Relaxed structures from a DFT study of gaseous WCl6; name: tungsten hexachloride

They can include metastable forms and fragments. An ion may have rearranged or come apart. Learned potentials proposed many of the starting structures.

The cation of WCl6 (6 Cl and 1 W atoms, charge +1, doublet), relaxed in ωB97X-D3(BJ):
7
pbc="F F F"
W -0.001 0.228 0.155
Cl -1.206 -1.694 -0.699
Cl 1.217 -1.269 -1.313
Cl 1.693 1.583 0.453
Cl -1.704 0.996 1.298
Cl 0.648 -1.115 1.812
Cl -0.648 1.271 -1.706

The anion of WCl6 (6 Cl and 1 W atoms, charge -1, doublet), relaxed in ωB97X-D3(BJ):
7
pbc="F F F"
W 0 0 0
Cl -0.84 0.592 2.086
Cl 2.171 0.433 0.753
Cl 0.841 -0.59 -2.085
Cl 0.181 -2.195 0.732
Cl -0.183 2.193 -0.732
Cl -2.171 -0.433 -0.753
